Relaxed structures: R-3m NaHoS2(10-14) on Ia-3 La2O3(110)

6 cells of NaHoS2(10-14) on 2 of La2O3(110), with [1-210] along [001]; the film is strained by +0.6% and −3.9% in the plane and +0.9% along its normal. The learned potential PET-MAD placed the film on the substrate, for up to three pairs of terminations. DFT then relaxed up to 6 Å on each side of the interface, with the rest of the substrate held and the rest of the film rigid, and the same atoms of each slab alone.

The interface (42 Ho, 80 La, 42 Na, 120 O and 84 S atoms), relaxed in r2SCAN+rVV10:
368
Lattice="6.5441 9.2548 0 -13.0883 9.2548 0 0 0 51.2" pbc="T T F"
La 1.867 5.608 6.656
O -7.515 10.188 6.706
O 2.301 10.188 6.706
La -1.405 14.863 6.656
O -5.606 5.542 6.838
O -3.95 8.563 6.752
O 5.866 8.563 6.752
O -8.879 14.797 6.838
O -0.43 5.976 6.946
La -1.835 7.83 6.863
La -8.379 12.456 6.895
La 1.437 12.456 6.895
O -3.702 15.231 6.946
La -5.107 17.085 6.863
O 2.182 3.456 7.059
La -5.23 10.528 7.058
La 4.586 10.528 7.058
O -1.09 12.711 7.059
O -2.876 3.511 7.153
O -6.148 12.766 7.153
O -10.645 9.176 8.371
O -0.828 9.176 8.371
O -7.581 6.875 8.536
O 2.235 6.875 8.536
La -5.065 7.072 8.454
La 4.751 7.072 8.454
O -0.577 2.401 8.681
La -1.573 4.601 8.676
La -8.212 9.248 8.727
La 1.604 9.248 8.727
O -3.849 11.656 8.681
La -4.845 13.856 8.676
O -2.661 6.83 8.777
O -5.933 16.084 8.777
O -5.814 9.372 9.023
O 4.002 9.372 9.023
La -11.321 11.447 8.989
La -1.505 11.446 8.989
O -8.82 11.604 9.008
O 0.996 11.604 9.008
O -2.71 3.474 10.6
O -5.479 5.976 10.589
La -1.453 7.955 10.567
O -5.982 12.729 10.6
O -8.751 15.23 10.589
La -4.725 17.21 10.567
O -0.543 5.659 10.71
O -3.815 14.914 10.71
La -1.475 1.429 10.765
O 2.224 3.686 10.838
La -7.994 6.041 10.766
La 1.822 6.041 10.766
La -4.747 10.683 10.765
O -1.048 12.94 10.838
O -8.95 8.359 10.902
O 0.866 8.359 10.902
O -12.203 10.138 10.916
O -2.386 10.138 10.916
La -5.077 3.617 10.974
La -8.349 12.872 10.974
O -5.649 9.246 12.446
O 4.167 9.246 12.446
La -1.823 4.759 12.518
O -2.488 7.166 12.536
La -5.095 14.014 12.518
O -5.76 16.421 12.536
La 1.636 2.314 12.746
La -4.908 6.941 12.746
La 4.908 6.941 12.746
O -9.032 11.274 12.657
O 0.784 11.274 12.657
La -1.636 11.569 12.746
O -0.784 2.609 12.836
O -4.056 11.863 12.836
O -4.167 4.636 13.047
O -7.328 6.716 12.957
O 2.488 6.716 12.957
La -7.994 9.123 12.975
La 1.822 9.123 12.975
O -7.439 13.891 13.047
La -1.45 1.025 14.522
La -4.722 10.28 14.522
O 2.377 3.726 14.593
O -0.895 5.52 14.607
O -0.895 12.981 14.593
O -4.167 14.775 14.607
O -12.047 10.208 14.682
O -2.231 10.208 14.682
La -1.822 7.834 14.75
O -9.265 8.241 14.818
O 0.551 8.241 14.818
La -8.367 12.462 14.75
La 1.45 12.462 14.75
La -5.095 17.089 14.75
O -4.313 7.937 14.893
O 5.503 7.937 14.893
O -7.095 10.424 14.908
O 2.721 10.424 14.908
La -8.367 5.916 14.979
La 1.45 5.916 14.979
O -1.041 2.271 16.543
La 1.45 2.446 16.526
O -4.056 4.558 16.454
O -4.313 11.525 16.543
La -1.822 11.7 16.526
O -7.328 13.812 16.454
O -7.095 7.071 16.664
O 2.721 7.071 16.664
La -1.636 4.627 16.754
La -8.18 9.255 16.754
La 1.636 9.255 16.754
O -9.265 11.438 16.844
O 0.551 11.438 16.844
La -4.908 13.882 16.754
La -4.722 6.809 16.982
O -2.231 6.984 16.965
La -7.994 16.064 16.982
O -5.503 16.239 16.965
O 0.784 4.697 17.054
O -2.488 13.952 17.054
La -4.722 3.339 18.529
La -7.994 12.594 18.529
O -9.265 8.085 18.6
O 0.551 8.085 18.6
O -12.047 10.572 18.615
O -2.231 10.572 18.615
O -7.095 10.269 18.69
O 2.721 10.269 18.69
La -1.45 1.42 18.758
La -7.994 6.048 18.758
La 1.822 6.048 18.758
O -4.314 8.302 18.826
O 5.503 8.302 18.826
La -4.722 10.675 18.758
O -2.377 3.735 18.9
O -5.649 5.528 18.915
O -5.649 12.99 18.9
O -8.921 14.783 18.915
La -11.639 8.23 18.986
La -1.822 8.23 18.986
O 0.91 4.628 20.443
O -2.432 13.849 20.433
La 1.421 9.393 20.539
O 0.745 11.773 20.503
La -8.341 9.431 20.553
O -8.989 11.828 20.605
La 1.669 2.365 20.721
O -2.483 6.667 20.694
O -5.727 15.905 20.678
La -4.887 6.976 20.762
O -7.341 7.278 20.845
O 2.519 7.256 20.824
La -1.66 11.532 20.763
La -8.18 16.151 20.764
O -0.74 2.096 20.936
La -1.429 4.536 20.928
O -4.095 11.271 20.985
La -4.752 13.667 20.993
O -0.927 9.231 21.076
O -10.715 9.273 21.231
La 1.864 5.681 22.539
La -1.461 14.896 22.495
O -5.528 5.59 22.584
O 2.322 10.224 22.616
O -8.795 14.793 22.629
O -4.126 8.288 22.709
O 5.727 8.251 22.692
O -7.53 10.151 22.68
La 1.475 12.526 22.733
La -5.086 17.032 22.74
O -2.684 3.66 22.777
O -0.989 12.59 22.841
O -5.993 12.772 22.845
O 2.236 3.267 22.902
O -0.535 5.864 22.896
La -1.795 7.901 22.9
O -3.904 15.032 22.936
La 4.688 10.495 22.951
La -8.367 12.463 22.964
La -5.105 10.454 23.144
O 2.327 7.096 24.299
O -0.681 9.524 24.282
O -0.55 2.472 24.48
O -7.607 6.756 24.475
La -5.177 6.969 24.521
O -3.644 11.766 24.469
La -1.541 4.582 24.557
La 4.64 7.099 24.567
La -8.215 8.982 24.662
La 1.709 9.241 24.732
La -11.44 11.128 24.676
La -4.859 13.741 24.692
O 4.017 9.344 24.84
La -1.404 11.552 24.845
O -10.998 8.797 24.938
O -5.947 9.082 24.914
O -2.796 6.583 25.027
O -9.127 11.327 25.104
O 1.168 12.242 25.07
O -6.795 14.822 25.244
Na -1.596 1.31 26.657
Ho -4.847 3.507 27.083
S 0.084 7.188 27.084
Ho -11.192 8.356 27.13
S -6.329 11.995 27.084
Na -7.989 6.11 27.205
Ho -2.574 6.769 27.196
S -2.183 4.072 27.308
Na -5.758 9.267 27.288
Ho -8.922 11.522 27.274
S -4.156 14.977 27.285
S -5.249 6.265 27.411
S -2.963 9.452 27.448
S -9.558 14.156 27.418
Ho -6.872 14.586 27.397
S -7.36 17.234 27.446
S -8.57 8.857 27.488
S 2.184 10.191 27.505
S -11.7 11.068 27.483
S -0.938 12.383 27.589
Na 0.681 4.541 27.684
Na 2.833 7.534 27.691
Na -3.712 12.162 27.692
Ho -0.353 9.663 27.834
S -11.294 8.381 30.028
S -4.8 3.702 30.066
S -2.592 6.801 30.053
S -9.096 11.478 30.102
Na -2.008 4.029 30.181
Ho -5.217 6.32 30.198
Ho -11.734 10.985 30.242
Na -6.328 11.793 30.195
Ho -9.551 14.088 30.237
S -6.92 14.562 30.161
Na -4.124 14.905 30.202
Ho -7.374 17.215 30.216
S -1.301 1.326 30.348
S -7.877 5.923 30.325
Na 0.197 7.073 30.308
Na -8.521 8.707 30.26
S -5.714 8.998 30.311
Ho -3.11 9.414 30.264
Na 2.465 10.272 30.301
Ho -0.852 12.562 30.305
S 0.861 4.395 30.361
S 3.03 7.486 30.369
S -0.414 9.84 30.355
S -3.525 12.087 30.376
S -5.238 6.371 32.974
S -3.057 9.456 32.974
S -11.782 10.998 32.974
S -0.875 12.541 32.974
S -9.601 14.083 32.974
S -7.42 17.168 32.974
Ho -1.356 1.326 33.067
Na -4.629 3.642 33.066
Ho 0.826 4.411 33.067
Ho -7.9 5.954 33.067
Na -2.448 6.727 33.066
Ho 3.007 7.496 33.067
Na -11.173 8.269 33.066
Ho -5.719 9.039 33.067
Na -0.266 9.812 33.066
Na -8.992 11.354 33.066
Ho -3.537 12.123 33.067
Na -6.81 14.439 33.066
S -1.839 3.998 33.16
S 0.343 7.083 33.16
S -8.383 8.626 33.16
S 2.524 10.168 33.16
S -6.201 11.711 33.16
S -4.02 14.795 33.16
S -1.378 1.328 35.797
S 0.804 4.413 35.797
S -7.922 5.955 35.797
S 2.985 7.498 35.797
S -5.74 9.04 35.797
S -3.559 12.125 35.797
Ho -1.858 3.995 35.889
Na -5.131 6.311 35.889
Ho 0.323 7.08 35.889
Ho -8.402 8.623 35.889
Na -2.95 9.396 35.889
Ho 2.505 10.165 35.889
Na -11.675 10.938 35.889
Ho -6.221 11.707 35.889
Na -0.769 12.48 35.889
Na -9.494 14.023 35.889
Ho -4.04 14.792 35.889
Na -7.313 17.108 35.889
S -4.522 3.582 35.983
S -2.341 6.667 35.983
S -11.067 8.21 35.983
S -0.16 9.752 35.983
S -8.885 11.295 35.983
S -6.704 14.379 35.983
S -1.88 3.997 38.62
S 0.301 7.082 38.62
S -8.424 8.624 38.62
S 2.483 10.166 38.62
S -6.243 11.709 38.62
S -4.061 14.794 38.62
Na -1.271 1.267 38.712
Ho -4.542 3.579 38.712
Na 0.91 4.352 38.712
Na -7.815 5.895 38.712
Ho -2.361 6.664 38.712
Na 3.092 7.437 38.712
Ho -11.086 8.207 38.712
Na -5.634 8.98 38.712
Ho -0.179 9.749 38.712
Ho -8.905 11.291 38.712
Na -3.452 12.065 38.712
Ho -6.723 14.376 38.712
S -5.025 6.251 38.806
S -2.843 9.336 38.806
S -11.569 10.879 38.806
S -0.662 12.421 38.806
S -9.388 13.963 38.806
S -7.206 17.048 38.806
S -4.565 3.602 41.468
S -2.383 6.687 41.468
S -11.109 8.23 41.468
S -0.202 9.772 41.468
S -8.927 11.315 41.468
S -6.746 14.4 41.468
S -1.178 1.207 41.582
Na -1.794 3.954 41.577
S 1.003 4.292 41.582
S -7.722 5.835 41.582
Ho -5.035 6.248 41.571
Na 0.387 7.039 41.577
S 3.185 7.377 41.582
Na -8.338 8.582 41.577
S -5.541 8.92 41.582
Ho -2.853 9.333 41.571
Na 2.569 10.124 41.577
Ho -11.579 10.875 41.571
Na -6.157 11.667 41.577
S -3.359 12.005 41.582
Ho -0.672 12.418 41.571
Ho -9.398 13.96 41.571
Na -3.975 14.752 41.577
Ho -7.216 17.045 41.571
Ho -1.288 1.285 44.236
Ho 0.893 4.37 44.236
Ho -7.832 5.912 44.236
Ho 3.075 7.455 44.236
Ho -5.651 8.997 44.236
Ho -3.469 12.082 44.236
S -5.141 6.324 44.314
S -2.959 9.409 44.314
S -11.685 10.951 44.314
S -0.778 12.494 44.314
S -9.503 14.036 44.314
S -7.322 17.121 44.314
Na -4.458 3.528 44.397
Na -2.277 6.613 44.397
Na -11.002 8.156 44.397
Na -0.096 9.698 44.397
Na -8.821 11.241 44.397
Na -6.64 14.326 44.397
S -1.674 3.873 44.541
S 0.507 6.957 44.541
S -8.218 8.5 44.541
S 2.688 10.043 44.541
S -6.037 11.585 44.541
S -3.856 14.67 44.541

The strained slab of R-3m NaHoS2(10-14) alone (42 Ho, 42 Na and 84 S atoms), relaxed in r2SCAN+rVV10:
168
Lattice="6.5441 9.2548 0 -13.0883 9.2548 0 0 0 30.72" pbc="T T F"
S -2.079 4.161 6.737
S 0.102 7.246 6.737
S -8.624 8.789 6.737
S 2.283 10.331 6.737
S -6.442 11.874 6.737
S -4.261 14.959 6.737
Na -1.462 1.411 6.859
Na 0.719 4.497 6.859
Na -8.006 6.039 6.859
Na 2.901 7.581 6.859
Na -5.825 9.124 6.859
Na -3.643 12.209 6.859
S -5.131 6.319 6.962
S -2.95 9.404 6.962
S -11.675 10.947 6.962
S -0.769 12.489 6.962
S -9.494 14.032 6.962
S -7.313 17.117 6.962
Ho -4.635 3.654 7.057
Ho -2.454 6.739 7.057
Ho -11.179 8.281 7.057
Ho -0.272 9.824 7.057
Ho -8.998 11.366 7.057
Ho -6.816 14.451 7.057
S -4.743 3.731 9.68
Na -1.934 4.059 9.68
Ho -5.239 6.394 9.694
S -2.562 6.816 9.68
Na 0.247 7.144 9.68
S -11.288 8.358 9.68
Na -8.478 8.687 9.68
Ho -3.057 9.479 9.694
S -0.381 9.901 9.68
Na 2.429 10.229 9.68
Ho -11.783 11.021 9.694
S -9.106 11.443 9.68
Na -6.297 11.771 9.68
Ho -0.876 12.564 9.694
Ho -9.601 14.106 9.694
S -6.925 14.528 9.68
Na -4.115 14.856 9.68
Ho -7.42 17.191 9.694
S -1.332 1.319 9.8
S 0.849 4.404 9.8
S -7.876 5.946 9.8
S 3.031 7.489 9.8
S -5.695 9.031 9.8
S -3.513 12.116 9.8
S -5.247 6.39 12.445
S -3.065 9.475 12.445
S -11.791 11.017 12.445
S -0.884 12.559 12.445
S -9.61 14.102 12.445
S -7.428 17.187 12.445
Ho -1.365 1.345 12.537
Na -4.638 3.66 12.537
Ho 0.817 4.43 12.537
Ho -7.909 5.972 12.537
Na -2.456 6.745 12.537
Ho 2.998 7.514 12.537
Na -11.182 8.288 12.537
Ho -5.727 9.057 12.537
Na -0.275 9.83 12.537
Na -9.001 11.373 12.537
Ho -3.546 12.142 12.537
Na -6.819 14.457 12.537
S -1.847 4.017 12.631
S 0.334 7.102 12.631
S -8.392 8.644 12.631
S 2.515 10.187 12.631
S -6.21 11.729 12.631
S -4.029 14.814 12.631
S -1.387 1.346 15.268
S 0.795 4.431 15.268
S -7.931 5.974 15.268
S 2.976 7.516 15.268
S -5.749 9.058 15.268
S -3.568 12.143 15.268
Ho -1.867 4.014 15.36
Na -5.14 6.329 15.36
Ho 0.314 7.098 15.36
Ho -8.411 8.641 15.36
Na -2.959 9.414 15.36
Ho 2.496 10.184 15.36
Na -11.684 10.957 15.36
Ho -6.23 11.726 15.36
Na -0.777 12.499 15.36
Na -9.503 14.041 15.36
Ho -4.048 14.811 15.36
Na -7.322 17.126 15.36
S -4.531 3.601 15.454
S -2.35 6.686 15.454
S -11.075 8.228 15.454
S -0.168 9.771 15.454
S -8.894 11.313 15.454
S -6.713 14.398 15.454
S -1.889 4.015 18.091
S 0.293 7.1 18.091
S -8.433 8.643 18.091
S 2.474 10.185 18.091
S -6.252 11.727 18.091
S -4.07 14.812 18.091
Na -1.28 1.286 18.183
Ho -4.551 3.598 18.183
Na 0.902 4.371 18.183
Na -7.824 5.913 18.183
Ho -2.369 6.683 18.183
Na 3.083 7.456 18.183
Ho -11.095 8.225 18.183
Na -5.643 8.998 18.183
Ho -0.188 9.768 18.183
Ho -8.914 11.31 18.183
Na -3.461 12.083 18.183
Ho -6.732 14.395 18.183
S -5.034 6.27 18.277
S -2.852 9.355 18.277
S -11.578 10.897 18.277
S -0.671 12.44 18.277
S -9.396 13.982 18.277
S -7.215 17.067 18.277
S -4.573 3.621 20.939
S -2.392 6.706 20.939
S -11.118 8.248 20.939
S -0.211 9.791 20.939
S -8.936 11.333 20.939
S -6.755 14.418 20.939
Na -1.803 3.973 21.048
Ho -5.044 6.266 21.042
Na 0.379 7.058 21.048
Na -8.347 8.6 21.048
Ho -2.862 9.351 21.042
Na 2.56 10.143 21.048
Ho -11.588 10.894 21.042
Na -6.166 11.685 21.048
Ho -0.681 12.436 21.042
Ho -9.406 13.979 21.042
Na -3.984 14.77 21.048
Ho -7.225 17.064 21.042
S -1.187 1.226 21.053
S 0.994 4.311 21.053
S -7.731 5.853 21.053
S 3.176 7.396 21.053
S -5.55 8.938 21.053
S -3.368 12.023 21.053
Ho -1.297 1.303 23.707
Ho 0.885 4.388 23.707
Ho -7.841 5.931 23.707
Ho 3.066 7.473 23.707
Ho -5.659 9.015 23.707
Ho -3.478 12.101 23.707
S -5.149 6.342 23.784
S -2.968 9.427 23.784
S -11.693 10.97 23.784
S -0.787 12.512 23.784
S -9.512 14.055 23.784
S -7.331 17.14 23.784
Na -4.467 3.547 23.868
Na -2.286 6.632 23.868
Na -11.011 8.174 23.868
Na -0.104 9.717 23.868
Na -8.83 11.259 23.868
Na -6.648 14.344 23.868
S -1.683 3.891 24.012
S 0.498 6.976 24.012
S -8.227 8.518 24.012
S 2.68 10.061 24.012
S -6.046 11.603 24.012
S -3.864 14.688 24.012

The interface (42 Ho, 80 La, 42 Na, 120 O and 84 S atoms), relaxed in r2SCAN+rVV10:
368
Lattice="6.5441 9.2548 0 -13.0883 9.2548 0 0 0 51.2" pbc="T T F"
O 0.89 4.561 6.656
La -8.377 9.527 6.713
La 1.439 9.527 6.713
O -8.988 11.761 6.725
O 0.828 11.761 6.725
O -2.382 13.815 6.656
La 1.665 2.4 6.944
O -2.701 6.402 6.857
La -4.869 6.988 6.918
O -7.165 7.501 6.936
O 2.652 7.501 6.936
La -1.607 11.655 6.944
O -5.974 15.656 6.857
La -8.14 16.243 6.918
La -1.365 4.477 7.103
La -4.638 13.732 7.103
O -0.659 2.122 7.194
O -3.931 11.377 7.194
O -10.521 9.3 7.268
O -0.705 9.3 7.268
La -8 5.77 8.433
La 1.816 5.771 8.433
O -5.491 5.663 8.64
O -4.188 8.332 8.6
O 5.628 8.331 8.6
O -8.764 14.918 8.64
La -1.796 7.83 8.723
O -7.461 10.192 8.686
O 2.355 10.192 8.686
La -5.069 17.084 8.723
La -8.335 12.527 8.82
La 1.481 12.527 8.82
O -2.686 3.611 8.915
O -0.551 5.779 8.917
O -5.958 12.866 8.915
O -3.823 15.034 8.917
La -1.785 1.32 9.031
O 2.262 3.368 8.964
La -5.057 10.575 9.031
O -1.01 12.623 8.964
O -10.604 9.168 10.515
O -0.788 9.168 10.515
O -7.58 6.903 10.58
O 2.236 6.903 10.58
La -5.093 7.082 10.612
La 4.723 7.082 10.612
O -0.532 2.456 10.738
O -3.804 11.711 10.738
La -1.616 4.638 10.818
La -8.191 9.261 10.817
La 1.626 9.261 10.817
La -4.888 13.893 10.818
O -2.722 6.813 10.868
O -5.994 16.067 10.868
La -11.262 11.44 11.028
La -1.446 11.44 11.028
O -8.776 11.613 11.027
O 1.04 11.613 11.027
O -5.745 9.308 11.11
O 4.071 9.308 11.11
O -2.721 3.458 12.64
La -11.266 7.966 12.569
La -1.45 7.966 12.569
O -5.993 12.713 12.64
O -0.551 5.642 12.729
O -5.503 5.945 12.654
O -3.823 14.896 12.729
O -8.775 15.2 12.654
La -1.45 1.42 12.797
La -7.994 6.048 12.797
La 1.822 6.048 12.797
La -4.722 10.675 12.797
O 2.231 3.675 12.865
O -8.921 8.362 12.94
O 0.895 8.362 12.94
O -1.041 12.929 12.865
La -5.095 3.602 13.026
O -12.193 10.156 12.955
O -2.377 10.156 12.955
La -8.367 12.857 13.026
O -5.649 9.246 14.501
O 4.167 9.246 14.501
La -1.823 4.759 14.572
O -2.488 7.166 14.59
La -5.095 14.014 14.572
O -5.76 16.421 14.59
O -9.032 11.274 14.711
O 0.784 11.274 14.711
La 1.636 2.314 14.801
La -4.908 6.941 14.801
La 4.908 6.941 14.801
La -1.636 11.569 14.801
O -0.784 2.609 14.89
O -4.056 11.863 14.89
O -7.328 6.716 15.012
O 2.488 6.716 15.012
La -7.994 9.123 15.029
La 1.822 9.123 15.029
O -4.167 4.636 15.101
O -7.439 13.891 15.101
La -1.45 1.025 16.576
O 2.377 3.726 16.647
La -4.722 10.28 16.576
O -0.895 12.981 16.647
O -0.895 5.52 16.662
O -12.047 10.208 16.737
O -2.231 10.208 16.737
O -4.167 14.775 16.662
La -1.822 7.834 16.805
La -8.367 12.462 16.805
La 1.45 12.462 16.805
La -5.095 17.089 16.805
O -4.313 7.937 16.947
O 5.503 7.937 16.947
O -9.265 8.241 16.872
O 0.551 8.241 16.872
La -8.367 5.916 17.033
La 1.45 5.916 17.033
O -7.095 10.424 16.962
O 2.721 10.424 16.962
O -4.056 4.558 18.508
O -7.328 13.812 18.508
O -1.041 2.271 18.598
La 1.45 2.446 18.58
O -4.313 11.525 18.598
La -1.822 11.7 18.58
O -7.095 7.071 18.719
O 2.721 7.071 18.719
La -1.636 4.627 18.808
La -8.18 9.255 18.808
La 1.636 9.255 18.808
La -4.908 13.882 18.808
O -9.265 11.438 18.898
O 0.551 11.438 18.898
La -4.722 6.809 19.037
O -2.231 6.984 19.019
La -7.994 16.064 19.037
O -5.503 16.239 19.019
O 0.784 4.697 19.108
O -2.488 13.952 19.108
O -9.302 8.032 20.604
O -12.073 10.459 20.607
La -7.967 12.602 20.595
La 1.811 12.595 20.569
O 0.565 8.056 20.652
O -7.077 10.294 20.717
O 2.699 10.253 20.735
O -2.214 10.666 20.717
La -1.485 1.377 20.761
La -7.979 6.015 20.793
La 1.861 6.051 20.834
O -4.297 8.377 20.822
La -4.692 10.736 20.831
O -2.389 3.728 20.909
O -5.599 5.559 20.991
O 5.443 8.237 21.01
La -1.809 8.312 20.985
O -5.611 13.035 20.985
La -5.149 17.406 21.049
O -8.877 14.8 21.085
O 0.995 4.55 22.513
La -8.39 9.35 22.507
O -9.11 11.76 22.52
O 0.714 11.813 22.527
La 1.452 9.385 22.626
O -2.334 13.861 22.56
O -2.512 6.769 22.674
La -4.902 7.065 22.796
O -7.298 7.272 22.775
La -11.492 11.473 22.778
O -5.89 15.859 22.835
O -0.786 2.078 22.892
La -1.42 4.602 22.928
La 4.84 6.884 23.017
O 2.501 7.197 22.971
La -1.613 11.598 22.964
O -10.731 9.182 23.07
O -0.893 9.301 23.076
O -4.018 11.277 23.101
La -4.729 13.735 23.199
O 2.508 10.391 24.431
La -7.984 5.778 24.501
O -7.4 10.061 24.504
O -2.592 3.664 24.602
La 1.698 5.482 24.591
La 1.624 12.633 24.606
O -5.449 5.773 24.69
O -0.502 6.066 24.672
La -1.773 7.891 24.705
La -8.395 12.291 24.716
O -6.129 12.633 24.664
La -5.027 17.062 24.741
La -1.871 1.376 24.797
O -3.716 15.23 24.833
O -4.161 8.252 24.876
La -5.245 10.481 24.945
O 1.991 2.937 25.04
O 5.824 8.528 25.095
O -0.819 12.857 25.066
O -9.068 14.593 25.073
Ho -4.942 6.781 26.562
Na -1.75 4.557 26.747
S -0.397 10.106 26.806
Ho -11.384 11.653 27.129
S -11.002 8.989 27.284
Ho -0.733 12.782 27.252
Ho -9.087 14.696 27.334
S -6.513 15.18 27.293
S -4.64 4.074 27.371
S -7.59 6.338 27.369
Ho 5.939 8.466 27.38
Na -8.237 9.206 27.44
S -3.383 12.304 27.432
Na -3.807 15.184 27.366
S -1.018 1.919 27.476
S 1.229 5.013 27.493
S -2.411 7.117 27.464
S 3.271 8.038 27.453
S -8.751 11.999 27.521
S -5.462 9.384 27.606
Na 2.383 10.62 27.617
Na 0.419 7.605 27.681
Na -6.083 12.512 27.665
Ho -2.814 9.696 27.823
S 1.561 2.284 30.064
S 3.775 5.374 30.133
S 5.915 8.471 30.131
S -0.686 12.957 30.051
Na -4.369 4.16 30.168
Ho 1.125 4.884 30.242
Ho -7.578 6.365 30.206
S -5.021 6.843 30.193
Na -10.925 8.78 30.186
Na -6.532 14.973 30.232
Ho -1.061 1.855 30.259
Na -2.26 7.088 30.32
Ho 3.288 7.986 30.251
S -8.139 9.025 30.335
Ho -5.518 9.412 30.329
S -2.797 9.903 30.34
S 2.794 10.64 30.35
Na -8.767 11.845 30.308
Ho -3.316 12.595 30.27
S -3.732 15.22 30.308
S -1.534 4.459 30.354
S 0.61 7.561 30.371
Na 0.007 10.291 30.38
S -5.946 12.125 30.378
S -1.116 1.798 32.986
S 1.065 4.883 32.986
S -7.66 6.426 32.986
S 3.247 7.968 32.986
S -5.479 9.511 32.986
S -3.298 12.595 32.986
Ho -1.597 4.466 33.078
Na -4.87 6.781 33.078
Ho 0.585 7.551 33.078
Ho -8.141 9.093 33.078
Na -2.688 9.866 33.078
Ho 2.766 10.636 33.078
Na -11.414 11.409 33.078
Ho -5.959 12.178 33.078
Na -0.507 12.951 33.078
Na -9.233 14.493 33.078
Ho -3.778 15.263 33.078
Na -7.051 17.578 33.078
S -4.261 4.053 33.172
S -2.079 7.138 33.172
S -10.805 8.68 33.172
S 0.102 10.223 33.172
S -8.624 11.765 33.172
S -6.442 14.85 33.172
S -1.619 4.467 35.808
S 0.563 7.552 35.808
S -8.163 9.095 35.808
S 2.744 10.637 35.808
S -5.981 12.18 35.808
S -3.8 15.264 35.808
Na -1.009 1.738 35.901
Ho -4.28 4.05 35.901
Na 1.172 4.823 35.901
Na -7.554 6.365 35.901
Ho -2.099 7.135 35.901
Na 3.353 7.908 35.901
Ho -10.825 8.677 35.901
Na -5.372 9.45 35.901
Ho 0.082 10.22 35.901
Ho -8.643 11.762 35.901
Na -3.191 12.535 35.901
Ho -6.462 14.847 35.901
S -4.763 6.722 35.994
S -2.582 9.807 35.994
S -11.307 11.349 35.994
S -0.4 12.892 35.994
S -9.126 14.434 35.994
S -6.945 17.519 35.994
S -4.302 4.051 38.631
S -2.121 7.136 38.631
S -10.846 8.679 38.631
S 0.06 10.221 38.631
S -8.665 11.763 38.631
S -6.484 14.848 38.631
Na -1.512 4.407 38.724
Ho -4.783 6.719 38.724
Na 0.67 7.492 38.724
Na -8.056 9.034 38.724
Ho -2.601 9.803 38.724
Na 2.851 10.577 38.724
Ho -11.327 11.346 38.724
Na -5.875 12.119 38.724
Ho -0.42 12.889 38.724
Ho -9.146 14.431 38.724
Na -3.693 15.204 38.724
Ho -6.964 17.516 38.724
S -0.903 1.678 38.817
S 1.278 4.763 38.817
S -7.447 6.306 38.817
S 3.46 7.848 38.817
S -5.266 9.391 38.817
S -3.084 12.476 38.817
S -4.806 6.742 41.479
S -2.624 9.827 41.479
S -11.35 11.369 41.479
S -0.443 12.912 41.479
S -9.168 14.454 41.479
S -6.987 17.539 41.479
Ho -0.913 1.675 41.583
Na -4.216 4.009 41.589
S -1.419 4.347 41.594
Ho 1.268 4.76 41.583
Ho -7.457 6.302 41.583
Na -2.035 7.094 41.589
S 0.762 7.432 41.594
Ho 3.45 7.845 41.583
Na -10.76 8.636 41.589
S -7.963 8.974 41.594
Ho -5.276 9.387 41.583
Na 0.146 10.179 41.589
S 2.944 10.517 41.594
Na -8.579 11.721 41.589
S -5.782 12.059 41.594
Ho -3.094 12.472 41.583
Na -6.398 14.806 41.589
S -3.6 15.144 41.594
Ho -1.529 4.424 44.247
Ho 0.653 7.509 44.247
Ho -8.073 9.052 44.247
Ho 2.834 10.594 44.247
Ho -5.891 12.136 44.247
Ho -3.71 15.222 44.247
S -1.019 1.751 44.325
S 1.163 4.836 44.325
S -7.563 6.378 44.325
S 3.344 7.921 44.325
S -5.381 9.463 44.325
S -3.2 12.548 44.325
Na -4.699 6.668 44.408
Na -2.518 9.753 44.408
Na -11.243 11.295 44.408
Na -0.336 12.838 44.408
Na -9.062 14.38 44.408
Na -6.88 17.465 44.408
S -4.096 3.927 44.553
S -1.915 7.012 44.553
S -10.641 8.555 44.553
S 0.266 10.097 44.553
S -8.459 11.639 44.553
S -6.278 14.724 44.553
